Relaxed point defects in Sr4Hf3O10 (I4/mmm)

Each is one defect in a periodic cell, named by the atoms that it adds and removes. Nearby atoms may have rearranged, and its site needn't be the most stable one. Unless it was free, the lattice is the bulk crystal's, which may come from another functional.

One interstitial Cl atom (ClHf15O50Sr20, charge -1), relaxed in r2SCAN:
86
Lattice="8.2235 4.1118 0 4.1118 -8.2235 0 2.0559 2.0559 -14.5611" pbc="T T T"
Hf 6.167 -6.166 -14.556
Hf 6.177 2.086 -14.523
O 4.114 2.028 -14.294
O 10.267 4.11 -14.256
O 10.214 -4.098 -14.198
O 4.104 -2.136 -14.237
O 6.457 -2.138 -12.564
Sr 4.118 0.003 -12.558
Sr 12.26 -0.025 -12.569
O 5.973 -5.844 -12.539
Sr 8.182 -4.161 -12.525
O 10.236 -1.729 -12.541
Sr 8.177 -0.053 -12.501
O 9.957 1.79 -12.523
O 6.519 1.914 -12.501
Sr 8.24 3.954 -12.487
O 4.127 -2.135 -10.896
O 4.113 2.056 -10.833
O 10.254 -4.091 -10.694
O 10.323 4.11 -10.745
Hf 6.19 -6.173 -10.517
Hf 6.137 -2.081 -10.515
O 8.21 -2.077 -10.464
Hf 10.26 -2.045 -10.482
O 12.32 -2.028 -10.418
O 6.19 -0.005 -10.437
Hf 6.185 2.08 -10.423
Hf 10.28 2.051 -10.411
O 6.196 -4.119 -10.334
O 10.217 0.002 -10.224
O 8.233 2.217 -10.229
Sr 8.192 -4.098 -8.61
Sr 4.182 -4.015 -8.645
Sr 4.174 0.06 -8.613
Sr 8.147 -0.394 -8.537
O 5.619 2.189 -8.471
O 10.974 2.167 -8.509
Sr 8.186 4.419 -8.548
O 6.259 -6.332 -8.444
O 10.156 -2.248 -8.401
O 6.082 -2.055 -8.439
Cl 8.333 2.004 -7.242
O 4.322 -4.095 -6.128
O 8.113 -4 -6.089
O 12.277 -3.458 -6.115
O 4.351 -0.112 -6.136
Sr 6.087 -6.091 -5.958
Sr 2.526 -2.046 -6.018
O 8.039 -0.649 -6.047
Sr 5.875 2.067 -5.988
Sr 6.133 -2.134 -5.934
Sr 10.149 -2.13 -5.925
O 10.279 0.012 -4.377
O 2.057 -0.137 -4.297
O 3.995 2.04 -4.262
O 8.069 2.043 -4.26
Hf 8.231 4.107 -4.197
O 10.265 -4.116 -4.122
Hf 4.119 0.017 -4.069
Hf 8.224 -0.003 -4.14
Hf 4.093 -4.144 -4.04
Hf 8.198 -4.105 -4.008
O 4.137 -2.056 -3.979
O 4.184 -6.166 -3.754
O 6.144 -4.074 -3.821
O 6.159 0.011 -3.792
O 8.249 -2.08 -3.649
Sr 2.096 -1.985 -2.099
Sr 6.33 2.087 -2.093
O 8.341 3.856 -2.056
Sr 6.177 -6.146 -2.011
O 8.347 -4.582 -2.025
O 3.691 -4.002 -2.032
Sr 6.159 -2.01 -2.005
Sr 10.283 -1.988 -1.981
O 3.808 0.142 -2.016
O 8.538 0.271 -2.035
O 6.162 -4.069 -0.297
O 8.204 -2.055 -0.319
O 6.164 0.087 -0.331
O 4.191 -6.164 -0.247
O 10.278 -4.046 -0.09
Hf 4.104 -4.112 -0.029
Hf 8.222 -4.129 -0.035
O 4.115 -2.043 -0.016
Hf 8.224 -0.002 -0.004

One interstitial Cl atom (ClHf15O50Sr20, charge +1), loosely relaxed in r2SCAN:
86
Lattice="8.2235 4.1118 0 4.1118 -8.2235 0 2.0559 2.0559 -14.5611" pbc="T T T"
O 12.327 2.008 -14.502
O 8.226 -1.987 -14.331
O 10.269 4.112 -14.295
O 10.275 -4.086 -14.231
O 4.098 2.05 -14.215
Sr 8.21 -4.11 -12.579
Sr 4.141 -0.015 -12.588
Sr 8.214 -0.041 -12.553
Sr 12.37 0.115 -12.625
Sr 8.202 4.143 -12.57
O 5.763 -5.991 -12.538
O 6.028 -1.932 -12.54
O 10.576 -1.728 -12.501
O 10.166 1.7 -12.504
O 6.443 1.823 -12.537
O 10.285 4.08 -11.004
O 10.262 -4.11 -10.684
O 8.269 -1.999 -10.714
O 4.089 1.979 -10.726
Hf 6.145 -6.226 -10.609
O 6.223 -4.132 -10.574
Hf 6.215 -2.098 -10.533
Hf 10.323 -2.012 -10.456
Hf 6.154 2.019 -10.525
Hf 10.263 2.113 -10.481
O 4.127 -2.077 -10.404
O 6.255 -0.028 -10.39
O 8.227 2.055 -10.247
O 12.36 -2.144 -10.141
O 10.33 0.05 -10.057
Sr 4.278 -4.087 -8.653
Sr 8.232 -4.085 -8.594
Sr 8.223 -0.188 -8.629
Sr 4.623 -0.214 -8.512
Sr 7.703 3.99 -8.548
O 10.012 -2.269 -8.417
O 6.329 -2.128 -8.436
O 5.936 2.124 -8.437
O 10.342 2.709 -8.357
O 6.263 -5.704 -8.317
Cl 2.092 0.647 -8.172
O 4.137 -3.888 -6.197
O 8.276 -3.932 -6.073
O 4.527 -0.211 -6.102
O 8.075 -0.154 -6.146
O 7.682 4.126 -6.14
Sr 10.173 -2.122 -5.953
Sr 6.264 -2.077 -5.924
Sr 6.152 2.028 -5.949
Sr 10.412 2.077 -5.936
Sr 6.21 -5.937 -5.805
O 2.058 0.062 -4.496
O 4.152 2.081 -4.287
O 8.261 2.077 -4.275
O 4.196 -6.143 -4.166
O 10.275 -0.053 -4.179
Hf 8.213 4.126 -4.177
Hf 4.089 -4.078 -4.137
O 6.16 -4.028 -4.116
Hf 4.12 0.025 -4.117
Hf 8.22 0.032 -4.088
Hf 8.249 -4.085 -4.01
O 3.986 -2.024 -3.882
O 8.223 -2.033 -3.802
O 6.166 0.012 -3.776
O 10.286 -4.052 -3.73
O 4.126 -4.223 -2.064
O 8.557 4.017 -2.061
Sr 6.064 -6.145 -2.044
O 7.954 -4.432 -1.999
Sr 6.164 -2.072 -2.035
Sr 2.085 -2.038 -2.032
Sr 10.269 -1.967 -2.024
O 3.794 0.267 -2.041
O 8.423 0.324 -2.038
Sr 6.146 2.055 -2.035
O 10.285 -4.112 -0.329
O 8.211 -2.047 -0.34
O 6.15 0.038 -0.259
O 4.071 -2.032 -0.23
O 4.174 -6.16 -0.022
Hf 4.116 -4.086 -0.029
Hf 8.237 -4.092 -0.006
Hf 4.089 0.031 -0.013
Hf 8.203 0.009 -0.035
Hf 8.218 4.106 -0.023

One interstitial Cl atom (ClHf15O50Sr20, atomic moments summing to 0.8 μB), loosely relaxed in r2SCAN:
86
Lattice="8.2235 4.1118 0 4.1118 -8.2235 0 2.0559 2.0559 -14.5611" pbc="T T T"
Hf 2.066 2.056 -14.54
Hf 6.191 2.095 -14.516
Hf 10.278 2.051 -14.53
O 4.123 2.037 -14.297
O 10.272 4.11 -14.29
O 10.244 -4.088 -14.24
O 4.098 -2.108 -14.244
O 6.386 -2.121 -12.566
Sr 12.298 -0.013 -12.559
O 5.945 -5.917 -12.529
Sr 8.184 -4.147 -12.517
O 10.31 -1.739 -12.541
Sr 8.191 -0.086 -12.533
Sr 4.125 -0.004 -12.539
O 9.962 1.791 -12.517
O 6.524 1.891 -12.508
Sr 8.253 4.009 -12.503
O 4.118 -2.157 -10.858
O 4.117 2.03 -10.798
O 10.298 -4.121 -10.725
O 10.297 4.084 -10.733
O 8.219 -2.134 -10.551
Hf 6.185 -6.205 -10.489
Hf 6.118 -2.115 -10.523
Hf 10.291 -2.085 -10.482
O 6.17 -4.147 -10.374
O 12.331 -2.082 -10.353
O 6.187 -0.031 -10.427
Hf 10.281 2.034 -10.397
Hf 6.187 2.059 -10.437
O 10.235 -0.025 -10.232
O 8.233 2.124 -10.15
Sr 4.153 -4.028 -8.653
Sr 8.157 -0.435 -8.719
Sr 8.183 -4.111 -8.623
Sr 4.168 0.06 -8.609
Sr 8.18 4.233 -8.557
O 5.694 2.228 -8.465
O 10.893 2.217 -8.482
O 6.302 -6.326 -8.421
O 10.132 -2.263 -8.413
O 6.13 -2.092 -8.445
Cl 8.314 1.673 -7.057
O 4.306 -4.069 -6.153
O 12.242 -3.615 -6.15
O 8.138 -3.975 -6.116
O 8.048 -0.585 -6.103
O 4.379 -0.079 -6.125
Sr 6.055 -6.118 -5.95
Sr 2.558 -1.968 -6.017
Sr 5.848 2.16 -5.982
Sr 6.109 -2.144 -5.949
Sr 10.22 -2.109 -5.94
O 10.258 0.076 -4.405
O 2.061 -0.075 -4.295
O 4.008 2.083 -4.262
O 8.018 2.086 -4.213
Hf 8.23 4.114 -4.168
Hf 4.074 -4.114 -4.056
O 10.251 -4.024 -4.057
Hf 4.137 0.053 -4.057
Hf 8.182 -4.073 -4.041
O 4.144 -2.023 -3.972
Hf 8.241 0.081 -3.994
O 4.154 -6.14 -3.852
O 6.128 -4.042 -3.883
O 8.199 -2.006 -3.817
O 6.168 0.049 -3.769
O 8.374 3.918 -2.052
Sr 6.16 -6.133 -2.02
O 8.278 -4.468 -2.04
O 3.724 -4.035 -2.044
Sr 10.311 -2.051 -1.993
Sr 6.135 -2.024 -2.002
Sr 2.14 -1.944 -2.006
O 3.821 0.184 -2.013
O 8.567 0.278 -2.029
Sr 6.255 2.137 -2.035
O 8.213 -2.043 -0.325
O 6.173 0.075 -0.332
O 4.17 -6.163 -0.21
O 6.158 -4.06 -0.202
O 10.285 -4.074 -0.145
O 4.102 -2.037 -0.079
Hf 4.089 -4.112 -0.026
Hf 8.227 -4.109 -0.026

N in place of one O atom (Hf15NO49Sr20, charge +1), loosely relaxed in r2SCAN:
85
Lattice="8.2235 4.1118 0 4.1118 -8.2235 0 2.0559 2.0559 -14.5611" pbc="T T T"
Hf 6.143 -6.125 -14.52
O 4.103 2.032 -14.487
Hf 6.166 2.073 -14.548
O 12.317 -2.002 -14.373
O 10.257 -4.111 -14.219
O 4.116 -2.044 -14.212
O 10.252 4.149 -14.21
Sr 8.247 0.045 -12.692
Sr 8.257 -4.096 -12.567
Sr 4.03 0.099 -12.556
O 6.23 -5.695 -12.451
O 6.463 -2.044 -12.537
O 10.048 -1.786 -12.547
Sr 12.205 -0.024 -12.533
O 6.234 1.742 -12.463
O 10.069 1.797 -12.536
Sr 8.21 4.067 -12.509
O 10.175 -4.111 -10.702
O 4.122 -1.836 -10.703
O 10.217 4.145 -10.718
O 12.299 -2.106 -10.611
Hf 6.173 -1.95 -10.564
Hf 10.244 -2.043 -10.495
Hf 10.282 2.079 -10.5
Hf 6.136 -6.127 -10.418
O 4.098 1.96 -10.444
Hf 6.153 2.038 -10.375
O 8.215 2.057 -10.371
O 8.213 -1.893 -10.257
O 10.396 0.027 -10.35
N 6.125 -3.972 -9.999
O 6.159 -0.01 -9.896
O 6.077 -3.065 -8.743
Sr 3.958 -4.281 -8.551
Sr 8.373 -4.086 -8.583
Sr 3.894 0.032 -8.624
Sr 8.364 0.089 -8.619
Sr 8.186 4.15 -8.594
O 6.096 -6.446 -8.39
O 10.378 -2.145 -8.408
O 10.365 2.139 -8.407
O 6.171 2.421 -8.347
O 4.269 -0.228 -6.191
O 7.897 -0.229 -6.2
O 8.257 4.365 -6.165
O 4.331 -4.12 -6.131
O 8.116 -3.812 -6.133
Sr 6.022 -6.144 -5.961
Sr 6.14 -2.159 -5.981
Sr 10.237 -2.196 -5.951
Sr 6.18 1.931 -5.968
Sr 10.401 2.145 -5.928
O 10.262 -0.041 -4.462
O 8.248 2.041 -4.385
O 4.049 2.053 -4.419
O 10.273 -4.15 -4.179
Hf 8.24 -0.014 -4.161
Hf 4.073 -4.123 -4.086
Hf 8.208 -4.134 -4.104
O 2.061 -0.043 -4.115
Hf 4.129 0.023 -4.126
Hf 8.215 4.085 -4.137
O 4.109 -2.048 -3.986
O 4.126 -6.18 -3.905
O 6.174 0.058 -3.869
O 6.146 -4.098 -3.84
O 8.236 -2.058 -3.8
O 3.642 -4.062 -2.063
O 8.477 0.316 -2.055
Sr 6.172 -6.162 -2.047
O 8.416 -4.483 -2.047
Sr 10.286 -2.062 -2.044
Sr 6.165 -2.021 -2.046
Sr 2.104 -1.946 -2.045
O 3.982 0.249 -2.038
Sr 6.224 2.009 -2.036
O 8.165 3.86 -2.019
O 4.133 -6.148 -0.258
O 6.15 -4.105 -0.307
O 8.225 -2.039 -0.29
O 4.159 -2.039 -0.169
O 6.177 0.045 -0.161
Hf 4.078 -4.099 -0.078
Hf 8.21 -4.123 -0.045
Hf 8.259 0.04 -0.019

N in place of one O atom (Hf15NO49Sr20, charge +3, atomic moments summing to 1.5 μB), loosely relaxed in r2SCAN:
85
Lattice="8.2235 4.1118 0 4.1118 -8.2235 0 2.0559 2.0559 -14.5611" pbc="T T T"
Hf 6.144 -1.935 -14.559
Hf 10.282 -2.079 -14.534
Hf 10.252 2.005 -14.54
Hf 6.137 2.096 -14.542
O 8.194 -2.182 -14.396
Hf 10.3 5.921 -14.414
O 6.091 0.009 -14.29
O 10.268 -0.028 -14.26
O 8.201 2.076 -14.261
O 5.984 -2.458 -12.592
O 10.336 -2.437 -12.529
Sr 8.232 0.008 -12.492
Sr 12.226 0.019 -12.464
O 2.242 1.909 -12.499
O 5.891 2.336 -12.508
O 10.549 2.327 -12.55
Sr 8.249 -4.011 -12.43
Sr 4.159 -0.009 -12.358
Sr 8.1 4.018 -12.414
O 6.153 -0.045 -10.784
O 10.281 -0.011 -10.761
O 8.217 2.041 -10.71
O 8.238 -2.086 -10.642
O 12.347 -2.015 -10.604
Hf 6.179 -2.098 -10.452
Hf 10.3 -2.067 -10.463
Hf 10.286 2.05 -10.466
O 6.268 -4.145 -10.355
Hf 6.157 2.025 -10.419
Hf 6.161 -6.187 -10.314
O 4.129 -2.099 -10.343
O 10.282 4.095 -10.32
O 10.324 -4.141 -10.198
O 4.109 1.991 -10.214
Sr 4.053 -4.188 -8.601
Sr 8.248 -4.005 -8.612
Sr 4.212 -0.053 -8.592
Sr 8.259 0.017 -8.576
Sr 8.309 4.039 -8.585
O 10.121 1.911 -8.45
O 6.324 -1.931 -8.412
O 10.234 -1.846 -8.431
O 6.322 1.699 -8.421
O 5.854 -6.176 -8.322
O 8.419 -4.346 -6.18
O 3.891 -3.984 -6.182
O 3.916 0.105 -6.149
O 8.442 0.193 -6.108
O 8.196 3.776 -6.144
Sr 6.302 -6.141 -5.964
Sr 10.254 -1.834 -5.991
Sr 6.154 2.005 -6.037
Sr 10.317 1.989 -6.033
Sr 6.121 -2.04 -5.935
O 4.148 -6.18 -4.346
O 6.206 -4.103 -4.274
O 8.247 -2.034 -4.297
O 6.156 0.041 -4.289
Hf 8.222 4.109 -4.254
Hf 8.287 -4.092 -4.161
O 4.129 -2.054 -4.16
Hf 4.125 -4.131 -4.143
Hf 4.083 -0.012 -4.104
Hf 8.209 0.061 -4.098
O 10.282 -0.026 -3.855
O 4.135 2.065 -3.895
O 10.341 -4.078 -3.815
O 2.011 0.037 -3.821
O 8.245 2.105 -3.692
Sr 6.126 -2.088 -2.151
Sr 6.421 -6.011 -2.108
O 4.348 -3.981 -2.054
Sr 2.162 -2.098 -2.09
Sr 9.896 -2.002 -2.106
Sr 6.116 1.889 -2.071
O 8.057 -3.87 -2.045
O 7.943 -0.306 -2.034
O 4.336 -0.209 -2.024
O 4.047 -6.994 -1.657
N 4.087 -6.27 -0.596
O 8.23 2.018 -0.414
O 10.281 -0.11 -0.283
O 1.991 0.041 -0.284
O 4.174 2.055 -0.319
O 10.348 -4.062 -0.027

N in place of one O atom (Hf15NO49Sr20, charge +2, atomic moments summing to 0.7 μB), loosely relaxed in r2SCAN:
85
Lattice="8.2235 4.1118 0 4.1118 -8.2235 0 2.0559 2.0559 -14.5611" pbc="T T T"
Hf 6.139 -6.127 -14.52
O 4.099 2.032 -14.48
O 12.312 -2.024 -14.359
O 10.251 -4.112 -14.198
O 4.124 -2.031 -14.195
O 10.259 4.145 -14.203
Sr 8.257 0.072 -12.791
Sr 8.259 -4.119 -12.601
Sr 12.173 -0.054 -12.592
Sr 4.049 0.074 -12.613
O 6.228 -5.696 -12.451
O 6.494 -1.922 -12.55
O 10.017 -1.776 -12.541
O 6.219 1.729 -12.465
O 10.091 1.774 -12.533
Sr 8.208 4.033 -12.55
O 10.257 4.117 -10.752
O 10.217 -4.106 -10.721
O 4.147 -1.92 -10.691
O 12.3 -2.03 -10.612
Hf 6.185 -1.87 -10.613
Hf 6.131 -6.22 -10.456
Hf 10.228 -2.049 -10.507
Hf 10.286 2.043 -10.499
O 4.086 2.073 -10.414
Hf 6.163 2.062 -10.398
O 8.22 2.068 -10.375
O 10.337 0.005 -10.304
O 8.184 -1.994 -10.176
N 6.098 -3.958 -10.046
O 6.139 0.008 -9.898
O 6.047 -3.209 -8.874
Sr 3.885 0.041 -8.593
Sr 8.34 0.112 -8.597
Sr 8.187 4.131 -8.571
Sr 8.468 -4.091 -8.516
Sr 12.096 -0.242 -8.486
O 6.071 -6.442 -8.419
O 10.405 -2.192 -8.407
O 10.375 2.149 -8.412
O 6.192 2.427 -8.353
O 4.267 -0.241 -6.177
O 7.884 -0.213 -6.183
O 8.263 4.373 -6.151
O 4.346 -4.106 -6.12
O 8.112 -3.775 -6.121
Sr 6.016 -6.136 -5.966
Sr 6.198 1.92 -5.959
Sr 10.23 -2.197 -5.931
Sr 6.147 -2.113 -5.855
Sr 10.412 2.15 -5.923
O 10.267 -0.036 -4.464
O 8.247 2.047 -4.362
O 4.053 2.06 -4.439
O 10.273 -4.139 -4.17
Hf 8.252 -0.004 -4.151
Hf 4.073 -4.118 -4.079
Hf 8.211 -4.138 -4.097
O 2.062 -0.039 -4.1
Hf 4.123 0.038 -4.119
Hf 8.217 4.09 -4.132
O 4.11 -2.039 -3.96
O 4.13 -6.174 -3.906
O 6.175 0.045 -3.868
O 6.147 -4.083 -3.831
O 8.232 -2.054 -3.798
Sr 6.162 -6.156 -2.056
O 3.621 -4.077 -2.064
Sr 10.29 -2.074 -2.053
Sr 6.175 -2.013 -2.05
Sr 2.106 -1.943 -2.065
O 8.418 -4.494 -2.044
O 3.987 0.294 -2.037
O 8.481 0.316 -2.05
Sr 6.231 2.013 -2.048
O 8.159 3.878 -2.011
O 6.149 -4.098 -0.322
O 8.234 -2.043 -0.28
O 4.127 -6.141 -0.222
O 4.155 -2.027 -0.213
Hf 4.079 -4.093 -0.098
Hf 8.206 -4.134 -0.052
O 6.182 0.047 -0.13
Hf 4.102 0.023 -0.005
Hf 8.272 0.042 -0.023

N in place of one O atom (Hf15NO49Sr20, charge -1), loosely relaxed in r2SCAN:
85
Lattice="8.2235 4.1118 0 4.1118 -8.2235 0 2.0559 2.0559 -14.5611" pbc="T T T"
Hf 10.271 -2.051 -14.534
O 10.337 0.01 -14.384
O 8.206 1.974 -14.298
O 6.216 -4.119 -14.228
O 12.337 -2.072 -14.237
O 10.343 2.409 -12.552
Sr 8.219 -4.174 -12.506
O 9.858 -2.134 -12.528
O 6.366 -1.74 -12.545
Sr 4.187 -0.08 -12.465
Sr 8.267 -0.003 -12.494
Sr 12.387 -0.022 -12.485
O 2.348 1.693 -12.546
O 5.861 1.955 -12.533
Sr 8.313 4.1 -12.524
O 12.312 -2.151 -10.823
N 6.232 -4.119 -10.68
O 10.339 0.001 -10.716
O 8.216 2.013 -10.674
O 4.122 -1.965 -10.615
O 10.157 -4.115 -10.505
Hf 10.272 -2.06 -10.473
Hf 10.291 2.072 -10.494
Hf 6.159 -6.151 -10.448
Hf 6.2 -2.094 -10.438
Hf 6.143 2.042 -10.411
O 6.163 0.029 -10.314
O 10.219 4.072 -10.207
O 8.242 -1.934 -10.137
O 4.102 1.953 -10.14
Sr 8.125 -4.13 -8.655
Sr 4.142 -4.103 -8.597
Sr 4.114 -0.169 -8.633
Sr 8.252 0.153 -8.631
Sr 8.211 4.194 -8.579
O 10.319 1.811 -8.457
O 5.838 -6.055 -8.4
O 5.925 -2.127 -8.372
O 10.575 -2.023 -8.422
O 6.459 2.172 -8.372
O 7.887 -4.171 -6.213
O 3.804 -0.073 -6.151
O 8.427 0.191 -6.179
O 4.081 -3.911 -6.111
O 8.476 3.853 -6.139
Sr 6.219 -6.22 -6.011
Sr 6.099 -2.202 -5.957
Sr 10.298 -1.881 -5.963
Sr 10.304 2.039 -6.007
Sr 6.34 2.084 -5.962
O 4.173 -6.163 -4.394
O 10.286 -4.06 -4.443
O 6.157 -0.054 -4.421
O 8.256 -2.048 -4.29
Hf 8.24 -4.099 -4.176
Hf 4.111 -4.12 -4.064
Hf 4.115 0.006 -4.109
Hf 8.189 -0.001 -4.13
O 4.145 2.066 -4.134
Hf 8.226 4.139 -4.115
O 10.26 0 -3.984
O 6.175 -4.058 -3.887
O 4.109 -2.062 -3.852
O 8.115 2.063 -3.851
O 2.05 0.002 -3.769
O 8.527 -4.041 -2.068
O 12.013 -3.797 -2.054
O 8.031 -0.264 -2.062
O 4.494 0.137 -2.067
Sr 6.11 -6.147 -2.026
O 4.022 -4.52 -2.039
Sr 2.046 -2.053 -2.027
Sr 6.114 -2.025 -2.024
Sr 10.194 -1.986 -1.994
Sr 6.13 2.134 -2.022
O 2.046 0.015 -0.371
O 8.15 2.06 -0.376
O 6.178 -4.062 -0.329
O 4.069 -2.065 -0.316
O 2.055 -4.091 -0.03
Hf 4.135 -4.116 -0.01
Hf 4.107 -0.004 -0.033
Hf 8.2 0.014 0
O 4.126 2.055 -0.013
Hf 8.223 4.105 0

N in place of one O atom (Hf15NO49Sr20, atomic moments summing to 0.7 μB), loosely relaxed in r2SCAN:
85
Lattice="8.2235 4.1118 0 4.1118 -8.2235 0 2.0559 2.0559 -14.5611" pbc="T T T"
Hf 6.153 -2.007 -14.558
N 6.151 -4.123 -14.492
O 4.106 1.829 -14.531
Hf 6.156 2.078 -14.523
O 8.232 -1.926 -14.299
O 6.233 0.04 -14.26
O 10.467 -0.015 -14.27
O 8.238 2.091 -14.332
Sr 8.23 -4.04 -12.592
O 10.574 2.298 -12.551
O 6.052 -6.268 -12.525
O 10.459 -2.409 -12.515
O 5.868 -2.282 -12.527
Sr 4.172 0.023 -12.545
Sr 8.232 0.01 -12.544
Sr 12.331 -0.048 -12.489
O 6.059 2.46 -12.496
Sr 8.249 4.075 -12.522
O 6.159 0.003 -10.776
O 8.224 -2.11 -10.727
O 10.316 -0.006 -10.724
O 8.237 2.079 -10.672
Hf 6.175 2.076 -10.451
Hf 10.309 2.064 -10.484
Hf 6.158 -6.168 -10.405
O 6.149 -4.119 -10.369
Hf 10.272 -2.087 -10.45
O 12.325 -2.052 -10.361
Hf 6.164 -2.049 -10.449
O 4.108 2.067 -10.44
O 10.28 4.111 -10.392
O 4.123 -2.047 -10.191
O 10.305 -4.117 -10.073
Sr 3.973 -4.145 -8.624
Sr 8.164 -4.055 -8.599
Sr 8.246 0.046 -8.553
Sr 4.144 0.097 -8.616
Sr 8.351 4.047 -8.591
O 6.447 -1.942 -8.407
O 10.141 -1.76 -8.413
O 6.229 1.712 -8.43
O 10.078 1.968 -8.441
O 6.177 -6.253 -8.342
O 8.393 -4.431 -6.192
O 3.848 -3.954 -6.198
O 4.061 0.025 -6.16
O 8.409 0.24 -6.103
O 8.156 3.833 -6.134
Sr 10.26 -1.9 -5.972
Sr 10.24 2.047 -5.981
Sr 6.216 2.059 -5.997
Sr 6.319 -6.204 -5.926
Sr 6.073 -1.979 -5.949
O 4.148 -6.165 -4.363
O 6.167 -4.098 -4.352
O 8.195 -2.055 -4.439
Hf 4.112 -4.116 -4.157
Hf 8.227 -4.089 -4.159
O 6.168 0.046 -4.217
O 4.152 -2.063 -4.085
O 2.057 -0.023 -4.067
Hf 4.11 -0.002 -4.089
Hf 8.224 0.002 -4.071
Hf 8.21 4.124 -4.103
O 10.271 -4.102 -3.924
O 4.054 2.056 -3.877
O 10.288 -0.062 -3.847
O 8.234 2.055 -3.739
Sr 6.162 -6.136 -2.068
O 8.024 -3.828 -2.066
Sr 6.1 -2.087 -2.051
O 4.411 -4.161 -2.048
O 12.437 -3.725 -2.036
Sr 10.233 -2.087 -1.952
Sr 2.036 -1.99 -2.036
O 8.007 -0.422 -2.042
O 4.235 -0.195 -2.011
Sr 6.123 2.028 -2.028
O 2.07 -3.95 -0.35
O 8.164 2.002 -0.397
O 8.031 -6.166 -0.305
O 10.252 -4.294 -0.203
Hf 8.214 -4.121 -0.003
Hf 8.253 -0.007 -0.03
Hf 8.211 4.039 -0.03
